Relaxed structures: Fm-3m Al(111) on R-3 BaSnF6(11-20)

9 cells of Al(111) on 2 of BaSnF6(11-20), with [1-21] along [1-10-1]; the film is strained by +0.2% and +0.1% in the plane and +0.0% along its normal. The learned potential PET-MAD placed the film on the substrate, for up to three pairs of terminations. DFT then relaxed up to 6 Å on each side of the interface, with the rest of the substrate held and the rest of the film rigid, and the same atoms of each slab alone.

The interface (Al54Ba10F60Sn10), relaxed in r2SCAN+rVV10:
134
Lattice="4.8797 0 0 2.4373 12.6764 0 0 0 44.8" pbc="T T F"
F 0.851 2.129 6.673
F 4.509 8.467 6.673
F 3.311 3.863 6.981
F 2.089 10.201 6.981
F 1.042 4.99 7.659
F 4.701 11.329 7.659
Sn 1.802 3.184 8.023
Sn 5.461 9.522 8.023
Ba 3.676 6.325 8.245
Ba 2.455 12.664 8.245
F 2.617 1.412 8.461
F 6.276 7.75 8.461
F 5.191 2.666 9.232
F 3.969 9.004 9.232
F 2.727 4.037 9.583
F 6.385 10.375 9.583
F 5.161 5.479 10.343
F 3.94 11.817 10.343
F 4.01 0.502 10.764
F 2.789 6.84 10.764
F 1.764 1.794 11.414
F 5.422 8.132 11.414
Ba 4.259 3.169 11.779
Ba 3.038 9.507 11.779
Sn 1.22 6.334 11.86
Sn 4.878 12.672 11.86
F 1.898 4.525 12.259
F 5.556 10.863 12.259
F 4.524 5.825 12.931
F 3.303 12.163 12.931
F 3.391 0.873 13.346
F 2.17 7.211 13.346
F 0.878 2.297 14.002
F 4.536 8.635 14.002
F 3.403 3.682 14.418
F 2.182 10.02 14.418
F 1.15 4.983 15.089
F 4.809 11.321 15.089
Ba 0 0 15.504
Sn 1.829 3.169 15.504
Ba 3.659 6.338 15.504
Sn 5.488 9.507 15.504
F 2.508 1.356 15.919
F 6.167 7.694 15.919
F 5.135 2.656 16.591
F 3.914 8.994 16.591
F 2.781 4.042 17.006
F 6.439 10.38 17.006
F 5.147 5.466 17.663
F 3.926 11.804 17.663
F 4.014 0.513 18.078
F 2.793 6.851 18.078
F 1.761 1.814 18.749
F 5.42 8.152 18.749
Sn 6.098 6.345 19.149
Sn 2.439 0.006 19.153
Ba 4.266 3.177 19.177
Ba 3.057 9.509 19.191
F 1.89 4.543 19.577
F 5.567 10.885 19.582
F 4.515 5.851 20.222
F 3.341 12.155 20.283
F 3.392 0.846 20.667
F 2.17 7.211 20.651
F 0.902 2.274 21.28
F 4.6 8.682 21.342
F 3.353 3.675 21.727
F 2.167 10.056 21.771
F 1.047 4.954 22.362
F 4.803 11.284 22.695
Ba 4.857 0.028 22.819
Sn 1.782 3.164 22.82
Ba 3.658 6.322 22.764
Sn 5.547 9.448 22.912
F 6.258 7.626 23.233
F 2.493 1.363 23.264
F 5.058 2.595 23.794
F 3.997 8.79 23.91
F 2.646 4.214 24.255
F 6.636 10.291 24.382
Al 2.015 10.072 26.508
Al 4.509 0.213 26.747
Al 2.094 1.619 26.747
Al 4.55 3.018 26.744
Al 2.105 4.425 26.67
Al 4.535 5.838 26.721
Al 2.066 7.259 26.712
Al 4.469 8.67 26.738
Al 4.461 11.478 26.73
Al 1.254 0.203 29.043
Al 1.261 3.033 29.05
Al 3.694 4.436 29.035
Al 1.255 5.84 29.031
Al 3.687 7.25 29.038
Al 6.125 8.669 29.023
Al 3.665 10.068 29.027
Al 6.126 11.454 29.014
Al 3.695 1.614 29.056
Al 2.86 0.209 31.355
Al 0.42 1.617 31.355
Al 2.86 3.026 31.355
Al 5.299 4.434 31.355
Al 2.859 5.843 31.355
Al 5.299 7.251 31.355
Al 2.858 8.66 31.355
Al 5.298 10.068 31.355
Al 2.858 11.477 31.355
Al 4.487 0.209 33.652
Al 2.046 1.617 33.652
Al 4.486 3.026 33.652
Al 2.046 4.434 33.652
Al 4.486 5.843 33.652
Al 2.045 7.251 33.652
Al 4.485 8.66 33.652
Al 2.045 10.068 33.652
Al 4.484 11.477 33.652
Al 1.239 0.204 35.945
Al 3.678 1.613 35.945
Al 1.238 3.021 35.945
Al 3.678 4.429 35.945
Al 1.238 5.838 35.945
Al 3.677 7.246 35.945
Al 6.117 8.655 35.945
Al 3.677 10.063 35.945
Al 6.116 11.472 35.945
Al 2.866 0.198 38.262
Al 0.426 1.607 38.262
Al 2.866 3.015 38.262
Al 5.306 4.424 38.262
Al 2.865 5.832 38.262
Al 5.305 7.241 38.262
Al 2.865 8.649 38.262
Al 5.304 10.057 38.262
Al 2.864 11.466 38.262

The strained slab of Fm-3m Al(111) alone (Al54), relaxed in r2SCAN+rVV10:
54
Lattice="4.8797 0 0 2.4373 12.6764 0 0 0 25.6" pbc="T T F"
Al 4.532 0.204 7.006
Al 2.092 1.613 7.006
Al 4.532 3.021 7.006
Al 2.092 4.429 7.006
Al 4.531 5.838 7.006
Al 2.091 7.247 7.006
Al 4.531 8.655 7.006
Al 2.09 10.063 7.006
Al 4.53 11.472 7.006
Al 1.272 0.208 9.333
Al 3.711 1.617 9.333
Al 1.271 3.025 9.333
Al 3.711 4.434 9.333
Al 1.27 5.842 9.333
Al 3.71 7.251 9.333
Al 6.15 8.659 9.333
Al 3.709 10.068 9.333
Al 6.149 11.476 9.333
Al 2.89 0.208 11.651
Al 0.45 1.617 11.651
Al 2.889 3.025 11.651
Al 5.329 4.434 11.651
Al 2.889 5.842 11.651
Al 5.328 7.251 11.651
Al 2.888 8.659 11.651
Al 5.328 10.068 11.651
Al 2.888 11.476 11.651
Al 4.517 0.208 13.949
Al 2.076 1.617 13.949
Al 4.516 3.025 13.949
Al 2.076 4.434 13.949
Al 4.515 5.842 13.949
Al 2.075 7.251 13.949
Al 4.515 8.659 13.949
Al 2.075 10.068 13.949
Al 4.514 11.476 13.949
Al 1.268 0.204 16.242
Al 3.708 1.612 16.242
Al 1.268 3.021 16.242
Al 3.708 4.429 16.242
Al 1.267 5.838 16.242
Al 3.707 7.246 16.242
Al 6.146 8.655 16.242
Al 3.706 10.063 16.242
Al 6.146 11.472 16.242
Al 2.896 0.198 18.559
Al 0.456 1.606 18.559
Al 2.896 3.015 18.559
Al 5.335 4.423 18.559
Al 2.895 5.832 18.559
Al 5.335 7.24 18.559
Al 2.895 8.649 18.559
Al 5.334 10.057 18.559
Al 2.894 11.466 18.559
